Relaxed structures from a DFT study of SiOC(CF3)(CHC(CF3)(O)) adsorbed on Rh(111)

They can include metastable forms and reference structures, such as a clean host or a free molecule. Learned potentials proposed many of the starting structures, and made any amorphous part.

A slab (C5F6HO2Rh100Si), relaxed in rev-vdW-DF2 with the first 50 atoms held:
115
Lattice="13.4753 0 0 -6.7377 11.67 0 0 0 25" pbc="T T F"
Rh 0 1.556 6
Rh 2.695 1.556 6
Rh 5.39 1.556 6
Rh 8.085 1.556 6
Rh 10.78 1.556 6
Rh -1.347 3.89 6
Rh 1.348 3.89 6
Rh 4.043 3.89 6
Rh 6.738 3.89 6
Rh 9.433 3.89 6
Rh -2.695 6.224 6
Rh 0 6.224 6
Rh 2.695 6.224 6
Rh 5.39 6.224 6
Rh 8.085 6.224 6
Rh -4.043 8.558 6
Rh -1.347 8.558 6
Rh 1.348 8.558 6
Rh 4.043 8.558 6
Rh 6.738 8.558 6
Rh -5.39 10.892 6
Rh -2.695 10.892 6
Rh 0 10.892 6
Rh 2.695 10.892 6
Rh 5.39 10.892 6
Rh 1.348 0.778 8.2
Rh 4.043 0.778 8.2
Rh 6.738 0.778 8.2
Rh 9.433 0.778 8.2
Rh 12.128 0.778 8.2
Rh 0 3.112 8.2
Rh 2.695 3.112 8.2
Rh 5.39 3.112 8.2
Rh 8.085 3.112 8.2
Rh 10.78 3.112 8.2
Rh -1.347 5.446 8.2
Rh 1.348 5.446 8.2
Rh 4.043 5.446 8.2
Rh 6.738 5.446 8.2
Rh 9.433 5.446 8.2
Rh -2.695 7.78 8.2
Rh 0 7.78 8.2
Rh 2.695 7.78 8.2
Rh 5.39 7.78 8.2
Rh 8.085 7.78 8.2
Rh -4.043 10.114 8.2
Rh -1.347 10.114 8.2
Rh 1.348 10.114 8.2
Rh 4.043 10.114 8.2
Rh 6.738 10.114 8.2
Rh 2.705 4.668 10.34
Rh -1.35 6.999 10.35
Rh -6.727 11.659 10.331
Rh 2.688 0.012 10.374
Rh 5.387 0.003 10.36
Rh 8.087 0.001 10.356
Rh 10.787 0.011 10.361
Rh 4.026 2.332 10.378
Rh 6.736 2.333 10.36
Rh 9.438 2.337 10.363
Rh -1.349 2.371 10.389
Rh 1.343 2.363 10.402
Rh -2.676 4.661 10.389
Rh -0.008 4.667 10.372
Rh 5.389 4.662 10.359
Rh 8.096 4.666 10.362
Rh -4.035 6.996 10.364
Rh 1.334 6.996 10.366
Rh 4.015 6.985 10.401
Rh 6.736 6.997 10.356
Rh -5.391 9.341 10.36
Rh -2.697 9.339 10.36
Rh -0.002 9.334 10.355
Rh 2.692 9.334 10.356
Rh 5.384 9.328 10.354
Rh -0.106 1.46 12.496
Rh 8.08 1.55 12.529
Rh 10.752 1.549 12.546
Rh 5.406 1.551 12.533
Rh 4.102 3.889 12.524
Rh 6.761 3.89 12.529
Rh 9.44 3.88 12.539
Rh -2.712 6.234 12.519
Rh 5.413 6.226 12.53
Rh 8.085 6.222 12.529
Rh -4.042 8.549 12.527
Rh 6.735 8.546 12.526
Rh -1.354 8.576 12.522
Rh 1.355 8.599 12.517
Rh 4.04 8.554 12.528
Rh -5.396 10.856 12.533
Rh -2.693 10.883 12.533
Rh 0.003 10.895 12.523
Rh 2.696 10.893 12.525
Rh 5.38 10.855 12.528
Rh 2.746 1.52 12.643
Rh 1.399 3.955 12.568
Rh 2.718 6.222 12.595
Rh -0.019 6.285 12.57
Rh -1.314 3.87 12.878
Si 1.181 2.246 14.168
O 1.656 5.215 14.345
C 0.446 5.83 14.543
C -0.79 5.031 14.715
C -0.87 3.622 14.988
H -1.647 5.624 15.048
F 1.573 7.828 15.286
O 0.269 2.909 15.408
F 11.15 1.824 15.592
F 10.291 3.841 15.573
C 0.556 6.974 15.56
F -0.586 7.704 15.629
C 11.422 3.132 15.82
F 0.787 6.471 16.797
F -1.786 3.259 17.141

A slab (C5F6HO2Rh100Si), relaxed in rev-vdW-DF2 with the first 50 atoms held:
115
Lattice="13.4753 0 0 -6.7377 11.67 0 0 0 25" pbc="T T F"
Rh 0 1.556 6
Rh 2.695 1.556 6
Rh 5.39 1.556 6
Rh 8.085 1.556 6
Rh 10.78 1.556 6
Rh -1.347 3.89 6
Rh 1.348 3.89 6
Rh 4.043 3.89 6
Rh 6.738 3.89 6
Rh 9.433 3.89 6
Rh -2.695 6.224 6
Rh 0 6.224 6
Rh 2.695 6.224 6
Rh 5.39 6.224 6
Rh 8.085 6.224 6
Rh -4.043 8.558 6
Rh -1.347 8.558 6
Rh 1.348 8.558 6
Rh 4.043 8.558 6
Rh 6.738 8.558 6
Rh -5.39 10.892 6
Rh -2.695 10.892 6
Rh 0 10.892 6
Rh 2.695 10.892 6
Rh 5.39 10.892 6
Rh 1.348 0.778 8.2
Rh 4.043 0.778 8.2
Rh 6.738 0.778 8.2
Rh 9.433 0.778 8.2
Rh 12.128 0.778 8.2
Rh 0 3.112 8.2
Rh 2.695 3.112 8.2
Rh 5.39 3.112 8.2
Rh 8.085 3.112 8.2
Rh 10.78 3.112 8.2
Rh -1.347 5.446 8.2
Rh 1.348 5.446 8.2
Rh 4.043 5.446 8.2
Rh 6.738 5.446 8.2
Rh 9.433 5.446 8.2
Rh -2.695 7.78 8.2
Rh 0 7.78 8.2
Rh 2.695 7.78 8.2
Rh 5.39 7.78 8.2
Rh 8.085 7.78 8.2
Rh -4.043 10.114 8.2
Rh -1.347 10.114 8.2
Rh 1.348 10.114 8.2
Rh 4.043 10.114 8.2
Rh 6.738 10.114 8.2
Rh -2.688 4.684 10.329
Rh 5.379 4.681 10.328
Rh 2.699 0.002 10.356
Rh 5.391 0.01 10.376
Rh 8.063 0.012 10.409
Rh 10.77 0.001 10.362
Rh 13.472 0 10.354
Rh 1.354 2.333 10.359
Rh 4.068 2.322 10.399
Rh 6.741 2.321 10.382
Rh 9.409 2.322 10.377
Rh 12.118 2.334 10.361
Rh 0.004 4.666 10.353
Rh 2.698 4.662 10.359
Rh 8.081 4.658 10.365
Rh -1.351 7.004 10.358
Rh 1.348 7.008 10.356
Rh 4.046 7.002 10.363
Rh 6.746 6.989 10.378
Rh 9.421 6.988 10.374
Rh -2.696 9.337 10.357
Rh 2.691 9.348 10.364
Rh 5.39 9.331 10.361
Rh 8.083 9.333 10.359
Rh 0 9.357 10.382
Rh 10.799 1.535 12.536
Rh 0.008 1.552 12.527
Rh 2.672 1.552 12.526
Rh -1.316 3.896 12.526
Rh 1.347 3.888 12.527
Rh 4.023 3.896 12.533
Rh 6.623 3.874 12.495
Rh 9.559 3.853 12.503
Rh -2.665 6.235 12.527
Rh 0.011 6.22 12.526
Rh 2.688 6.221 12.53
Rh 5.361 6.24 12.529
Rh -1.346 8.539 12.518
Rh 1.358 8.542 12.526
Rh -4.046 8.55 12.53
Rh 4.037 8.563 12.529
Rh 6.734 8.557 12.534
Rh -5.406 10.89 12.521
Rh -2.738 10.87 12.511
Rh 2.707 10.894 12.537
Rh 5.393 10.885 12.527
Rh -0.009 10.871 12.585
Rh 8.108 1.622 12.731
Rh 8.089 6.257 12.655
Rh 5.39 1.531 12.807
Si 8.106 4.447 14.143
O -0.57 10.985 14.548
C 5.589 0.48 14.78
C 6.261 1.747 14.803
C 7.739 1.965 14.802
H 5.71 2.558 15.289
O 7.981 3.296 15.337
F -3.174 10.977 15.311
F 1.95 11.453 15.346
C 4.343 0.357 15.675
C 8.617 1.082 15.716
F 3.57 1.468 15.668
F 9.887 1.553 15.744
F 4.732 0.14 16.951
F 8.146 1.104 16.988

A slab (C5F6HO2Rh100Si), relaxed in rev-vdW-DF2 with the first 50 atoms held:
115
Lattice="13.4753 0 0 -6.7377 11.67 0 0 0 25" pbc="T T F"
Rh 0 1.556 6
Rh 2.695 1.556 6
Rh 5.39 1.556 6
Rh 8.085 1.556 6
Rh 10.78 1.556 6
Rh -1.347 3.89 6
Rh 1.348 3.89 6
Rh 4.043 3.89 6
Rh 6.738 3.89 6
Rh 9.433 3.89 6
Rh -2.695 6.224 6
Rh 0 6.224 6
Rh 2.695 6.224 6
Rh 5.39 6.224 6
Rh 8.085 6.224 6
Rh -4.043 8.558 6
Rh -1.347 8.558 6
Rh 1.348 8.558 6
Rh 4.043 8.558 6
Rh 6.738 8.558 6
Rh -5.39 10.892 6
Rh -2.695 10.892 6
Rh 0 10.892 6
Rh 2.695 10.892 6
Rh 5.39 10.892 6
Rh 1.348 0.778 8.2
Rh 4.043 0.778 8.2
Rh 6.738 0.778 8.2
Rh 9.433 0.778 8.2
Rh 12.128 0.778 8.2
Rh 0 3.112 8.2
Rh 2.695 3.112 8.2
Rh 5.39 3.112 8.2
Rh 8.085 3.112 8.2
Rh 10.78 3.112 8.2
Rh -1.347 5.446 8.2
Rh 1.348 5.446 8.2
Rh 4.043 5.446 8.2
Rh 6.738 5.446 8.2
Rh 9.433 5.446 8.2
Rh -2.695 7.78 8.2
Rh 0 7.78 8.2
Rh 2.695 7.78 8.2
Rh 5.39 7.78 8.2
Rh 8.085 7.78 8.2
Rh -4.043 10.114 8.2
Rh -1.347 10.114 8.2
Rh 1.348 10.114 8.2
Rh 4.043 10.114 8.2
Rh 6.738 10.114 8.2
Rh 0.018 4.67 10.323
Rh -4.038 6.998 10.344
Rh 4.049 11.667 10.341
Rh -0.006 0.014 10.384
Rh 8.087 0.009 10.359
Rh 1.33 2.33 10.382
Rh 4.036 2.331 10.361
Rh 6.742 2.338 10.36
Rh 12.121 2.336 10.365
Rh 9.433 2.366 10.4
Rh 2.692 4.664 10.362
Rh 5.397 4.666 10.361
Rh 8.096 4.679 10.411
Rh 10.762 4.66 10.369
Rh -1.357 6.997 10.366
Rh 1.344 7.002 10.356
Rh 4.043 7.002 10.355
Rh 6.744 6.996 10.364
Rh -5.38 9.335 10.38
Rh -2.712 9.324 10.387
Rh -0.01 9.33 10.357
Rh 2.693 9.339 10.354
Rh 5.396 9.342 10.359
Rh -4.048 11.668 10.365
Rh -1.353 11.665 10.359
Rh 5.374 1.547 12.53
Rh 8.05 1.54 12.535
Rh 10.701 1.489 12.54
Rh 2.697 1.557 12.536
Rh 1.374 3.911 12.529
Rh 4.049 3.889 12.53
Rh 6.72 3.874 12.533
Rh -1.308 3.988 12.483
Rh 0.023 6.239 12.526
Rh 2.703 6.233 12.529
Rh 5.372 6.22 12.522
Rh 8.063 6.257 12.545
Rh -1.325 8.575 12.524
Rh 1.351 8.561 12.526
Rh 4.033 8.552 12.525
Rh 6.704 8.565 12.514
Rh -5.391 10.897 12.54
Rh -2.7 10.884 12.532
Rh -0.003 10.89 12.527
Rh 2.686 10.873 12.528
Rh 5.379 10.865 12.53
Rh -2.661 6.2 12.591
Rh -4.027 8.525 12.623
Rh 0.026 1.542 12.666
Rh 9.429 3.864 12.887
Si 11.953 2.482 14.177
O 9.007 7.248 14.294
C -3.459 6.3 14.519
C 9.358 4.971 14.742
C 9.829 3.652 15.036
H 8.303 5.107 15.011
O 11.133 3.31 15.406
F -2.099 8.059 15.418
F 7.564 2.991 15.553
C -2.494 6.776 15.613
F 9.113 1.451 15.658
F -1.386 6.009 15.687
C 8.87 2.768 15.845
F -3.102 6.73 16.827
F 9.03 3.024 17.165

A slab (C5F6HO2Rh100Si), relaxed in rev-vdW-DF2 with the first 50 atoms held:
115
Lattice="13.4753 0 0 -6.7377 11.67 0 0 0 25" pbc="T T F"
Rh 0 1.556 6
Rh 2.695 1.556 6
Rh 5.39 1.556 6
Rh 8.085 1.556 6
Rh 10.78 1.556 6
Rh -1.347 3.89 6
Rh 1.348 3.89 6
Rh 4.043 3.89 6
Rh 6.738 3.89 6
Rh 9.433 3.89 6
Rh -2.695 6.224 6
Rh 0 6.224 6
Rh 2.695 6.224 6
Rh 5.39 6.224 6
Rh 8.085 6.224 6
Rh -4.043 8.558 6
Rh -1.347 8.558 6
Rh 1.348 8.558 6
Rh 4.043 8.558 6
Rh 6.738 8.558 6
Rh -5.39 10.892 6
Rh -2.695 10.892 6
Rh 0 10.892 6
Rh 2.695 10.892 6
Rh 5.39 10.892 6
Rh 1.348 0.778 8.2
Rh 4.043 0.778 8.2
Rh 6.738 0.778 8.2
Rh 9.433 0.778 8.2
Rh 12.128 0.778 8.2
Rh 0 3.112 8.2
Rh 2.695 3.112 8.2
Rh 5.39 3.112 8.2
Rh 8.085 3.112 8.2
Rh 10.78 3.112 8.2
Rh -1.347 5.446 8.2
Rh 1.348 5.446 8.2
Rh 4.043 5.446 8.2
Rh 6.738 5.446 8.2
Rh 9.433 5.446 8.2
Rh -2.695 7.78 8.2
Rh 0 7.78 8.2
Rh 2.695 7.78 8.2
Rh 5.39 7.78 8.2
Rh 8.085 7.78 8.2
Rh -4.043 10.114 8.2
Rh -1.347 10.114 8.2
Rh 1.348 10.114 8.2
Rh 4.043 10.114 8.2
Rh 6.738 10.114 8.2
Rh 5.384 4.659 10.341
Rh 2.681 9.332 10.333
Rh 5.387 0.004 10.356
Rh 8.081 0.009 10.354
Rh -1.347 2.333 10.356
Rh 1.348 2.336 10.36
Rh 4.039 2.338 10.357
Rh 9.432 2.337 10.357
Rh 6.736 2.367 10.4
Rh -2.696 4.67 10.355
Rh 0.003 4.67 10.36
Rh 2.7 4.684 10.376
Rh 8.086 4.682 10.366
Rh -4.041 7.006 10.351
Rh -1.343 7.003 10.358
Rh 1.361 7.001 10.374
Rh 4.069 6.992 10.402
Rh 6.74 7.009 10.373
Rh -2.705 9.331 10.362
Rh 0.004 9.335 10.363
Rh 5.422 9.318 10.386
Rh 8.07 9.323 10.39
Rh -4.05 11.662 10.362
Rh 4.047 11.66 10.362
Rh 6.737 11.664 10.363
Rh 2.683 1.534 12.53
Rh 5.378 1.537 12.532
Rh 0.001 1.563 12.528
Rh 8.083 1.561 12.528
Rh 10.783 1.556 12.524
Rh 4.006 3.834 12.522
Rh -1.345 3.885 12.524
Rh 1.334 3.878 12.538
Rh 9.461 3.867 12.515
Rh -2.674 6.224 12.52
Rh -0.008 6.224 12.535
Rh -4.021 8.574 12.521
Rh -1.353 8.562 12.527
Rh 1.323 8.577 12.532
Rh 4.021 8.696 12.495
Rh -5.399 10.891 12.542
Rh -2.693 10.893 12.53
Rh -0.007 10.899 12.526
Rh 2.671 10.917 12.525
Rh 5.403 10.923 12.546
Rh 6.726 3.871 12.595
Rh 5.414 6.148 12.573
Rh 2.636 6.192 12.646
Rh 8.148 6.215 12.564
Rh 6.707 8.54 12.878
Si 4.042 7.195 14.169
O 6.382 5.294 14.339
C 7.52 6.036 14.537
C 7.441 7.506 14.713
H 8.384 7.951 15.045
C 6.262 8.279 14.989
F 8.687 4.063 15.281
O 5.076 7.648 15.409
C 8.454 5.37 15.556
F 9.656 5.996 15.627
F -5.867 10.172 15.579
F 5.432 10.436 15.597
C 6.428 9.547 15.824
F 7.9 5.42 16.791
F 6.404 9.247 17.143
